Relaxed structures from a DFT study of a Ga dangling bond (backed by three N) near the interface of SiO2 on the polar faces of GaN

They can include metastable forms and reference structures, such as a clean host or a free molecule. Learned potentials proposed many of the starting structures, and made any amorphous part.

A reaction's end (Ga79H7N75O73Si33, charge +1), relaxed in r2SCAN:
267
Lattice="11.4786 0 0 -0.4415 11.4701 0 0.483 -0.349 25.1699" pbc="T T T"
N 2.293 8.86 0.438
N 8.449 7.213 0.517
N 4.582 11.125 0.6
N 9.372 4.193 0.701
N 6.24 4.891 0.745
N 3.213 5.743 0.716
N 0.109 6.491 0.717
N 5.402 8.023 0.687
N 1.88 0.474 0.843
N 1 3.478 0.848
N 10.7 9.573 0.825
N 7.71 10.365 0.843
N 10.304 1.198 0.907
N 7.187 1.935 0.896
N 4.101 2.731 0.965
Ga 4.064 9.359 1.216
Ga 3.708 0.893 1.35
Ga 8.005 5.441 1.268
Ga 1.872 7.072 1.264
Ga 10.245 7.745 1.254
Ga 7.188 8.559 1.327
Ga 1.019 10.102 1.316
Ga 6.747 0.123 1.382
Ga 8.967 2.441 1.435
Ga 2.754 4.005 1.434
Ga 11.113 4.749 1.361
Ga 4.989 6.213 1.37
Ga 0.554 1.713 1.498
Ga 5.87 3.196 1.522
Ga 9.444 10.898 1.492
N 10.242 7.78 3.246
N 4.082 9.323 3.22
N 6.742 0.125 3.345
N 3.669 0.895 3.332
N 11.138 4.728 3.321
N 8.05 5.5 3.259
N 4.977 6.261 3.314
N 1.889 7.051 3.25
N 7.18 8.541 3.281
N 1.012 10.075 3.28
N 0.574 1.682 3.421
N 8.942 2.442 3.39
N 5.859 3.196 3.438
N 2.757 3.982 3.37
N 9.408 10.849 3.417
Ga 3.207 5.775 3.944
Ga 0.111 6.527 3.901
Ga 8.498 7.265 3.933
Ga 5.404 8.054 3.919
Ga 2.339 8.82 3.926
Ga 10.733 9.544 3.943
Ga 1.903 0.381 3.961
Ga 10.279 1.174 4.02
Ga 7.181 1.904 4.006
Ga 4.074 2.684 3.997
Ga 0.99 3.479 3.994
Ga 9.366 4.244 3.96
Ga 6.307 5.001 3.977
Ga 7.626 10.32 3.967
Ga 4.535 11.083 3.956
N 1.888 0.378 5.921
N 7.167 1.912 5.947
N 0.99 3.46 5.931
N 9.365 4.242 5.916
N 6.298 4.999 5.929
N 3.222 5.76 5.897
N 0.12 6.52 5.881
N 8.499 7.275 5.902
N 5.419 8.048 5.898
N 2.344 8.824 5.895
N 10.741 9.554 5.902
N 7.628 10.32 5.927
N 4.539 11.086 5.927
N 10.279 1.16 5.971
N 4.071 2.69 5.953
Ga 3.645 0.89 6.549
Ga 8.933 2.449 6.532
Ga 5.852 3.212 6.55
Ga 2.745 3.99 6.549
Ga 11.141 4.73 6.526
Ga 1.9 7.034 6.5
Ga 10.264 7.787 6.533
Ga 9.407 10.816 6.54
Ga 6.75 0.125 6.563
Ga 0.587 1.668 6.558
Ga 8.048 5.506 6.585
Ga 4.979 6.268 6.563
Ga 7.182 8.544 6.564
Ga 4.105 9.307 6.567
Ga 1.009 10.076 6.567
N 1.926 7.034 8.438
N 6.761 0.127 8.527
N 3.639 0.891 8.51
N 0.6 1.657 8.522
N 8.917 2.444 8.466
N 5.84 3.217 8.506
N 2.716 3.999 8.499
N 11.137 4.708 8.479
N 4.988 6.262 8.537
N 10.259 7.787 8.497
N 7.195 8.547 8.539
N 9.429 10.801 8.497
N 8.031 5.5 8.557
N 4.121 9.304 8.555
N 1.013 10.079 8.555
Ga 10.262 1.163 9.011
Ga 0.155 6.511 8.997
Ga 7.163 1.937 9.126
Ga 4.047 2.717 9.057
Ga 9.368 4.209 9.124
Ga 2.329 8.784 9.138
Ga 4.544 11.122 9.116
Ga 1.9 0.385 9.213
Ga 0.97 3.448 9.171
Ga 6.266 4.973 9.227
Ga 3.216 5.759 9.162
Ga 8.507 7.273 9.195
Ga 5.459 8.017 9.195
Ga 10.741 9.536 9.197
Ga 7.67 10.331 9.165
N 10.227 1.172 10.894
N 0.224 6.512 10.875
N 3.985 2.746 10.952
N 7.125 1.944 11.08
N 9.353 4.194 11.069
N 3.235 5.748 11.1
N 2.367 8.777 11.108
N 7.736 10.355 11.121
N 4.533 11.138 11.111
N 0.898 3.417 11.204
N 8.508 7.257 11.187
N 5.484 8.038 11.231
N 10.788 9.478 11.249
N 1.923 0.391 11.286
N 6.221 4.943 11.254
Ga 4.127 9.329 11.471
Ga 11.098 4.824 11.597
Ga 6.798 0.15 11.7
Ga 3.738 1.026 11.712
Ga 0.429 1.561 11.693
Ga 8.919 2.403 11.667
Ga 5.725 3.107 11.719
Ga 1.898 6.978 11.747
Ga 10.344 7.595 11.657
Ga 9.533 10.897 11.676
Ga 2.711 3.978 11.765
Ga 8.022 5.435 11.773
Ga 4.932 6.257 11.921
Ga 7.271 8.61 11.89
Ga 1.085 10.026 11.915
O 10.662 6.006 13.075
O 10.961 0.312 13.19
O 4.9 2.076 13.218
H 2.675 3.953 13.303
H 1.714 6.815 13.286
O 6.644 -0.14 13.45
O 8.951 1.996 13.439
O 8.194 5.288 13.568
O 7.362 8.932 13.69
O 1.463 9.729 13.665
O 4.807 6.342 13.787
Si 9.614 5.565 14.248
Si 9.824 0.915 14.252
H 2.135 5.76 14.407
Si 7.061 10.362 14.402
O 8.494 11.111 14.748
Si 5.004 2.444 14.809
O 6.089 3.658 14.902
O 3.221 8.121 14.903
Si 2.383 9.53 14.95
O 10.16 4.248 14.995
O 3.527 10.688 14.965
Si 4.039 6.768 15.112
O 2.692 5.561 15.204
O 3.551 2.99 15.324
O 9.634 6.822 15.272
O 10.585 1.661 15.475
O 0.982 3.478 15.724
O 6.084 10.245 15.709
O 5.42 1.222 15.766
Si 2.475 3.985 15.94
Si 10.869 3.178 15.961
O 7.371 5.856 16.049
Si 4.731 11.097 15.988
Si 6.814 4.317 16.195
O 1.546 9.533 16.313
Si 8.542 6.949 16.445
O 4.74 6.701 16.566
O 7.947 3.3 16.717
O 8.197 8.522 16.66
O 10.511 9.867 16.857
O 2.721 4.351 17.44
O 5.668 4.424 17.35
O 10.374 3.326 17.506
Si 0.499 9.585 17.523
Si 9.031 9.653 17.495
O 4.225 10.792 17.489
O 8.122 10.979 17.68
Si 5.311 5.905 17.916
O 9.151 6.464 17.864
Si 8.837 3.196 18.081
O 0.527 8.16 18.314
O 0.924 10.792 18.532
O 6.644 6.449 18.689
O 8.574 1.816 18.85
Si 2.784 4.918 18.948
Si 4.883 -0.194 19.024
Si 8.015 0.308 19
O 4.124 5.835 19.001
O 9.381 9.193 19.014
O 6.423 0.267 19.128
O 8.379 4.369 19.107
Si 8.179 5.98 19.074
O 1.481 5.816 19.231
O 3.989 1.138 19.266
Si 1 7.316 19.621
O 2.902 3.619 19.858
O 4.044 10.035 20.009
Si 1.2 -0.141 20.065
O 2.286 8.056 20.246
O 1.644 1.401 20.277
Si 3.13 2.081 20.275
O 8.147 11.068 20.343
Si 9.436 10.101 20.368
O 8.628 6.632 20.465
O 10.699 11.101 20.475
O 11.249 7.141 20.674
Si 2.887 9.383 20.957
O 1.696 10.472 21.056
Si 9.788 7.371 21.325
O 9.494 8.956 21.489
O 3.965 2.213 21.645
O 5.332 0.043 22.324
O 3.254 8.936 22.477
Si 4.826 1.487 22.797
O 9.67 6.755 22.839
O 5.732 8.963 23.402
O 4.917 4.473 23.5
O 11.063 4.587 23.538
O 1.125 7.648 23.501
O 6.045 2.242 23.561
O 9.767 2.23 23.616
O 8.362 4.424 23.631
O 2.325 5.045 23.552
O 1.108 1.189 23.721
O 6.97 6.564 23.653
O 7.779 -0.246 23.797
O 4.272 6.914 23.799
O 8.318 8.635 23.829
Si 2.289 8.704 23.784
Ga 5.591 10.704 23.771
O 9.903 10.654 23.821
O 3.683 1.054 23.933
Ga 0.76 5.899 23.927
Si 8.524 7.05 23.948
O 1.641 10.204 23.868
Si 9.788 3.77 24.044
Ga 6.602 4.009 23.963
Ga 10.845 0.896 24.102
Si 3.773 5.385 24.087
Si 5.732 7.563 24.084
Si 8.437 10.171 24.241
Si 2.304 0.285 24.251
H 7.643 1.554 25.039
H 1.492 3.076 24.994
H 11.127 9.344 24.978
H 4.661 2.406 25.119

A reaction's end (Ga79H7N75O73Si33, charge +1), relaxed in r2SCAN:
267
Lattice="11.4786 0 0 -0.4415 11.4701 0 0.483 -0.349 25.1699" pbc="T T T"
N 2.3 8.853 0.437
N 8.457 7.206 0.511
N 4.592 11.118 0.604
N 9.379 4.187 0.703
N 6.246 4.886 0.749
N 3.22 5.738 0.72
N 0.115 6.485 0.718
N 5.408 8.016 0.687
N 10.707 9.567 0.826
N 7.72 10.359 0.845
N 1.885 0.466 0.851
N 10.313 1.193 0.908
N 7.194 1.93 0.899
N 1.008 3.474 0.852
N 4.107 2.729 0.971
Ga 10.25 7.74 1.249
Ga 4.07 9.353 1.212
Ga 3.717 0.887 1.344
Ga 8.012 5.437 1.263
Ga 1.878 7.067 1.261
Ga 7.196 8.553 1.32
Ga 1.026 10.094 1.313
Ga 6.756 0.117 1.381
Ga 8.975 2.436 1.433
Ga 2.76 4.002 1.437
Ga 11.12 4.744 1.359
Ga 4.995 6.208 1.369
Ga 0.561 1.708 1.499
Ga 5.877 3.191 1.524
Ga 9.453 10.893 1.491
N 10.247 7.78 3.245
N 4.088 9.322 3.219
N 6.749 0.123 3.346
N 3.676 0.894 3.334
N 11.144 4.726 3.324
N 8.057 5.499 3.258
N 4.982 6.26 3.316
N 1.895 7.05 3.252
N 7.187 8.54 3.278
N 1.018 10.074 3.281
N 0.58 1.682 3.425
N 8.949 2.441 3.39
N 5.864 3.193 3.443
N 2.763 3.981 3.376
N 9.415 10.848 3.419
Ga 3.212 5.775 3.944
Ga 0.115 6.527 3.896
Ga 8.503 7.265 3.93
Ga 5.411 8.055 3.913
Ga 2.346 8.821 3.922
Ga 10.739 9.543 3.941
Ga 1.909 0.379 3.958
Ga 10.284 1.173 4.018
Ga 7.189 1.901 4.004
Ga 4.08 2.682 3.998
Ga 0.996 3.478 3.995
Ga 9.371 4.243 3.957
Ga 6.314 5.001 3.972
Ga 7.633 10.318 3.964
Ga 4.542 11.082 3.952
N 1.893 0.38 5.92
N 7.174 1.913 5.947
N 0.996 3.463 5.939
N 9.369 4.244 5.916
N 6.305 5.002 5.926
N 3.226 5.763 5.903
N 0.123 6.523 5.878
N 8.503 7.277 5.902
N 5.425 8.053 5.894
N 2.349 8.831 5.893
N 10.746 9.557 5.902
N 7.634 10.323 5.927
N 4.545 11.088 5.925
N 10.284 1.162 5.972
N 4.075 2.693 5.962
Ga 3.65 0.886 6.544
Ga 8.938 2.451 6.532
Ga 5.863 3.216 6.542
Ga 2.749 3.994 6.549
Ga 11.142 4.736 6.519
Ga 1.9 7.043 6.49
Ga 10.267 7.792 6.531
Ga 9.412 10.818 6.539
Ga 6.755 0.127 6.562
Ga 0.591 1.666 6.553
Ga 8.053 5.511 6.584
Ga 4.989 6.275 6.553
Ga 7.187 8.547 6.563
Ga 4.111 9.31 6.565
Ga 1.013 10.079 6.568
N 1.922 7.051 8.427
N 6.765 0.134 8.528
N 3.643 0.89 8.508
N 0.604 1.659 8.525
N 8.923 2.449 8.467
N 5.852 3.225 8.5
N 2.72 4.005 8.524
N 11.135 4.716 8.477
N 4.999 6.274 8.528
N 10.262 7.795 8.493
N 7.198 8.554 8.537
N 9.434 10.806 8.498
N 8.033 5.507 8.558
N 4.126 9.309 8.551
N 1.015 10.09 8.557
Ga 10.263 1.164 9.015
Ga 4.071 2.705 9.024
Ga 0.155 6.523 8.998
Ga 7.169 1.941 9.127
Ga 0.948 3.448 9.137
Ga 9.366 4.216 9.126
Ga 3.224 5.802 9.123
Ga 2.334 8.799 9.139
Ga 4.55 11.121 9.122
Ga 1.907 0.39 9.225
Ga 6.269 4.982 9.229
Ga 8.511 7.282 9.196
Ga 5.465 8.028 9.201
Ga 10.745 9.541 9.203
Ga 7.675 10.336 9.165
N 10.238 1.183 10.896
N 4.008 2.736 10.938
N 0.226 6.52 10.868
N 7.127 1.952 11.083
N 9.362 4.2 11.069
N 3.24 5.783 11.079
N 2.373 8.79 11.098
N 7.741 10.363 11.119
N 4.54 11.144 11.114
N 8.508 7.268 11.181
N 5.485 8.045 11.233
N 1.934 0.403 11.295
N 0.904 3.426 11.259
N 6.217 4.951 11.253
N 10.791 9.486 11.253
Ga 2.713 4.008 11.434
Ga 4.129 9.335 11.489
Ga 11.09 4.855 11.615
Ga 6.807 0.153 11.704
Ga 3.751 1.019 11.748
Ga 0.426 1.539 11.738
Ga 8.925 2.412 11.67
Ga 5.745 3.118 11.737
Ga 10.345 7.6 11.674
Ga 9.535 10.903 11.681
Ga 8.023 5.448 11.769
Ga 1.885 7.008 11.781
Ga 7.274 8.618 11.893
Ga 1.092 10.027 11.925
Ga 4.942 6.273 11.96
O 10.628 6.047 13.063
O 10.978 0.342 13.192
O 4.838 2.082 13.209
H 1.719 6.833 13.29
O 8.947 1.997 13.433
H 2.882 3.785 13.375
H 2.734 4.537 13.37
O 6.647 -0.121 13.453
O 8.179 5.298 13.558
O 7.362 8.949 13.685
O 1.458 9.743 13.667
O 4.742 6.297 13.781
Si 9.828 0.933 14.26
Si 9.597 5.58 14.251
Si 7.062 10.376 14.408
O 8.507 11.115 14.73
Si 4.95 2.435 14.824
O 6.053 3.638 14.877
O 3.173 8.073 14.888
Si 2.382 9.488 14.949
O 10.142 4.249 14.963
O 3.54 10.64 14.953
Si 3.917 6.662 15.131
O 3.477 2.947 15.282
O 2.778 5.483 15.332
O 9.615 6.832 15.273
O 10.58 1.681 15.478
O 0.972 3.504 15.704
O 6.096 10.265 15.717
O 5.392 1.209 15.754
Si 10.877 3.207 15.953
Si 2.475 4.024 15.981
O 7.366 5.843 16.026
Si 4.718 11.082 15.988
Si 6.779 4.316 16.171
O 1.539 9.549 16.309
Si 8.514 6.948 16.443
O 4.771 6.768 16.537
O 7.903 3.292 16.702
O 8.181 8.526 16.654
O 10.501 9.866 16.852
O 5.618 4.438 17.301
O 10.341 3.357 17.485
Si 0.491 9.584 17.516
Si 9.022 9.65 17.49
O 4.207 10.803 17.491
O 2.65 4.09 17.55
O 8.114 10.978 17.673
Si 5.268 5.929 17.865
O 9.115 6.466 17.864
Si 8.808 3.202 18.059
O 0.518 8.157 18.302
O 0.91 10.788 18.535
O 6.602 6.436 18.677
O 8.563 1.817 18.83
O 4.066 5.817 18.931
Si 4.866 -0.179 19.025
Si 8.004 0.311 18.989
Si 2.751 4.864 18.956
O 9.372 9.191 19.01
O 6.412 0.266 19.126
O 8.339 4.364 19.093
Si 8.134 5.975 19.064
O 1.456 5.796 19.202
O 3.987 1.162 19.283
Si 0.988 7.297 19.598
O 2.901 3.657 19.993
O 4.02 10.045 20.006
Si 1.19 -0.144 20.066
O 2.268 8.041 20.24
O 1.64 1.397 20.287
Si 3.121 2.092 20.304
O 8.138 11.071 20.335
Si 9.425 10.101 20.361
O 8.597 6.627 20.457
O 10.687 11.101 20.48
O 11.23 7.131 20.652
Si 2.867 9.372 20.943
O 1.675 10.459 21.061
Si 9.77 7.364 21.301
O 9.477 8.949 21.48
O 3.956 2.18 21.68
O 5.355 0.032 22.328
O 3.248 8.928 22.466
Si 4.838 1.466 22.81
O 9.664 6.747 22.821
O 5.733 8.952 23.404
O 4.922 4.462 23.508
O 11.065 4.583 23.541
O 1.124 7.641 23.505
O 6.052 2.229 23.579
O 9.777 2.221 23.622
O 8.367 4.413 23.636
O 2.327 5.033 23.563
O 1.125 1.187 23.731
O 6.974 6.555 23.653
O 7.792 -0.251 23.804
O 4.275 6.904 23.8
O 8.321 8.629 23.833
Si 2.291 8.696 23.776
O 9.918 10.646 23.827
Ga 5.606 10.692 23.773
Ga 0.763 5.893 23.922
Si 8.529 7.043 23.938
O 1.64 10.194 23.877
O 3.708 1.019 23.957
Si 9.794 3.762 24.045
Ga 6.607 3.999 23.964
Ga 10.859 0.888 24.099
Si 3.777 5.376 24.089
Si 5.736 7.552 24.083
Si 8.449 10.164 24.241
Si 2.314 0.273 24.258
H 7.647 1.551 25.042
H 1.502 3.071 24.998
H 11.134 9.34 24.979
H 4.67 2.406 25.125

A reaction's end (Ga79H7N75O73Si33, charge +1), relaxed in r2SCAN:
267
Lattice="11.4786 0 0 -0.4415 11.4701 0 0.483 -0.349 25.1699" pbc="T T T"
N 2.29 8.843 0.432
N 8.449 7.201 0.503
N 4.582 11.107 0.597
N 9.369 4.179 0.694
N 6.239 4.878 0.743
N 3.212 5.728 0.709
N 0.107 6.476 0.709
N 5.401 8.006 0.678
N 1.874 0.455 0.846
N 0.997 3.463 0.844
N 10.697 9.558 0.82
N 7.709 10.347 0.834
N 10.302 1.185 0.903
N 7.184 1.92 0.894
N 4.097 2.719 0.967
Ga 10.242 7.73 1.245
Ga 4.061 9.341 1.209
Ga 3.706 0.877 1.341
Ga 8.004 5.43 1.26
Ga 1.869 7.056 1.257
Ga 7.186 8.543 1.317
Ga 1.015 10.083 1.313
Ga 6.746 0.107 1.376
Ga 8.963 2.427 1.428
Ga 2.749 3.992 1.431
Ga 11.11 4.734 1.354
Ga 4.986 6.198 1.364
Ga 0.551 1.699 1.496
Ga 5.868 3.182 1.52
Ga 9.441 10.884 1.484
N 1.882 7.036 3.244
N 10.234 7.766 3.237
N 4.075 9.307 3.213
N 6.736 0.111 3.34
N 3.663 0.881 3.327
N 11.13 4.715 3.315
N 8.042 5.488 3.252
N 4.97 6.247 3.308
N 7.173 8.527 3.272
N 1.005 10.06 3.277
N 0.566 1.669 3.418
N 8.934 2.43 3.383
N 5.851 3.183 3.436
N 2.749 3.969 3.366
N 9.4 10.836 3.41
Ga 3.199 5.761 3.939
Ga 0.102 6.514 3.893
Ga 8.49 7.252 3.927
Ga 5.398 8.04 3.912
Ga 2.332 8.804 3.918
Ga 10.723 9.529 3.935
Ga 4.527 11.069 3.948
Ga 1.896 0.366 3.954
Ga 10.269 1.16 4.011
Ga 7.173 1.89 3.999
Ga 4.066 2.67 3.992
Ga 0.982 3.467 3.988
Ga 9.357 4.232 3.953
Ga 6.299 4.989 3.972
Ga 7.619 10.304 3.96
N 1.876 0.364 5.914
N 7.154 1.9 5.941
N 0.978 3.45 5.925
N 9.351 4.232 5.909
N 6.286 4.988 5.925
N 3.211 5.747 5.892
N 0.107 6.509 5.873
N 8.486 7.263 5.896
N 5.408 8.033 5.891
N 2.333 8.809 5.886
N 10.725 9.54 5.893
N 7.616 10.306 5.921
N 4.527 11.072 5.92
N 10.263 1.147 5.962
N 4.058 2.677 5.951
Ga 3.634 0.874 6.54
Ga 0.571 1.656 6.542
Ga 8.92 2.439 6.523
Ga 5.841 3.202 6.543
Ga 2.731 3.979 6.545
Ga 11.126 4.719 6.517
Ga 1.887 7.02 6.493
Ga 10.249 7.774 6.528
Ga 9.394 10.802 6.533
Ga 6.739 0.112 6.553
Ga 8.035 5.497 6.581
Ga 4.965 6.256 6.562
Ga 7.169 8.531 6.562
Ga 4.094 9.291 6.558
Ga 0.994 10.059 6.552
N 1.909 7.02 8.428
N 6.747 0.117 8.518
N 3.624 0.874 8.507
N 0.576 1.647 8.505
N 8.901 2.438 8.456
N 5.825 3.21 8.501
N 2.698 3.987 8.5
N 11.118 4.697 8.469
N 4.968 6.251 8.537
N 10.24 7.775 8.491
N 7.176 8.536 8.537
N 4.107 9.286 8.544
N 0.991 10.06 8.535
N 9.411 10.788 8.491
N 8.012 5.494 8.554
Ga 10.239 1.151 8.999
Ga 4.035 2.703 9.037
Ga 0.139 6.501 8.992
Ga 7.149 1.928 9.114
Ga 9.349 4.204 9.118
Ga 2.312 8.771 9.126
Ga 4.535 11.097 9.099
Ga 1.867 0.366 9.178
Ga 0.944 3.435 9.154
Ga 6.249 4.968 9.229
Ga 3.195 5.754 9.165
Ga 8.489 7.266 9.199
Ga 5.442 8.002 9.202
Ga 10.723 9.521 9.192
Ga 7.652 10.319 9.162
N 10.199 1.163 10.88
N 3.973 2.719 10.946
N 0.207 6.502 10.862
N 7.111 1.938 11.065
N 9.333 4.194 11.062
N 3.208 5.734 11.11
N 2.347 8.77 11.08
N 7.712 10.351 11.12
N 4.523 11.112 11.106
N 1.879 0.371 11.237
N 0.872 3.402 11.2
N 8.485 7.259 11.191
N 5.464 8.022 11.242
N 6.2 4.939 11.253
N 10.767 9.469 11.252
Ga 4.099 9.302 11.475
Ga 3.683 0.972 11.595
Ga 11.078 4.825 11.593
Ga 6.782 0.15 11.696
Ga 0.397 1.544 11.692
Ga 8.903 2.404 11.654
Ga 5.72 3.106 11.704
Ga 2.685 3.963 11.686
Ga 10.33 7.579 11.661
Ga 9.513 10.89 11.668
Ga 8.003 5.435 11.778
Ga 1.868 6.979 11.784
Ga 7.247 8.611 11.904
Ga 1.072 10.007 11.901
Ga 4.903 6.243 11.963
O 10.637 6.016 13.06
O 10.98 0.353 13.175
O 4.938 2.158 13.231
H 2.599 3.893 13.255
H 1.68 6.929 13.299
O 8.979 2.048 13.435
O 6.667 -0.035 13.465
O 8.181 5.314 13.574
O 1.513 9.817 13.645
O 7.327 9.003 13.694
O 4.764 6.284 13.804
Si 9.852 0.966 14.245
H 3.138 3.325 14.166
Si 9.603 5.598 14.253
Si 7.068 10.44 14.408
O 8.521 11.161 14.737
Si 5.098 2.481 14.799
O 3.27 8.162 14.85
O 6.13 3.702 14.932
Si 2.417 9.544 14.932
O 10.136 4.292 15.029
O 3.54 10.73 14.99
O 3.485 3.11 15.128
Si 3.957 6.73 15.129
O 9.639 6.875 15.255
O 2.75 5.616 15.389
O 10.628 1.717 15.458
O 6.112 10.366 15.734
O 5.336 1.301 15.835
O 0.987 3.571 15.769
Si 10.879 3.232 15.979
Si 2.439 4.184 16.024
Si 4.721 11.143 16.023
O 7.417 5.887 16.061
Si 6.844 4.368 16.231
O 1.562 9.534 16.289
Si 8.569 6.999 16.45
O 4.804 6.813 16.546
O 8.218 8.571 16.662
O 7.94 3.314 16.756
O 10.538 9.901 16.864
O 5.665 4.491 17.338
O 10.374 3.343 17.525
O 2.793 4.09 17.55
Si 0.53 9.599 17.509
Si 9.059 9.691 17.504
O 4.229 10.834 17.522
O 8.165 11.027 17.702
Si 5.315 5.99 17.879
O 9.171 6.511 17.87
Si 8.843 3.222 18.114
O 0.544 8.174 18.304
O 0.972 10.803 18.519
O 6.652 6.497 18.683
O 8.578 1.85 18.899
Si 8.043 0.33 19.033
Si 2.821 4.89 18.967
O 4.117 5.864 18.952
O 9.399 9.21 19.018
Si 4.903 -0.168 19.061
O 8.387 4.415 19.116
O 1.506 5.809 19.149
Si 8.184 6.028 19.072
O 6.452 0.264 19.157
O 4.038 1.184 19.312
Si 1.021 7.301 19.588
Si 1.231 -0.125 20.049
O 2.943 3.679 19.995
O 4.049 10.048 20.022
O 2.296 8.045 20.238
O 1.675 1.418 20.268
Si 3.154 2.111 20.318
Si 9.475 10.115 20.371
O 8.178 11.075 20.369
O 10.723 11.135 20.445
O 8.631 6.678 20.465
O 11.271 7.1 20.644
Si 2.887 9.377 20.952
O 1.699 10.471 21.051
Si 9.824 7.375 21.315
O 9.58 8.968 21.488
O 3.961 2.202 21.705
O 5.353 0.034 22.325
O 3.25 8.93 22.475
Si 4.838 1.464 22.825
O 9.688 6.75 22.827
O 5.735 8.944 23.392
O 4.921 4.458 23.497
O 11.064 4.57 23.532
O 2.326 5.027 23.547
O 1.124 7.63 23.491
O 6.051 2.223 23.594
O 9.769 2.216 23.61
O 8.364 4.41 23.622
O 6.978 6.552 23.643
O 1.119 1.179 23.722
O 7.783 -0.258 23.794
O 4.275 6.896 23.79
O 8.326 8.626 23.806
Si 2.284 8.689 23.778
O 9.909 10.645 23.82
Ga 5.598 10.681 23.77
Ga 0.76 5.882 23.918
Si 8.533 7.041 23.931
O 1.626 10.184 23.869
O 3.701 1.004 23.957
Si 9.788 3.755 24.038
Ga 6.605 3.998 23.964
Ga 10.852 0.886 24.097
Si 3.774 5.368 24.08
Si 5.735 7.544 24.075
Si 8.442 10.159 24.232
Si 2.303 0.262 24.255
H 7.634 1.541 25.037
H 1.49 3.059 24.99
H 11.126 9.331 24.973
H 4.663 2.399 25.122
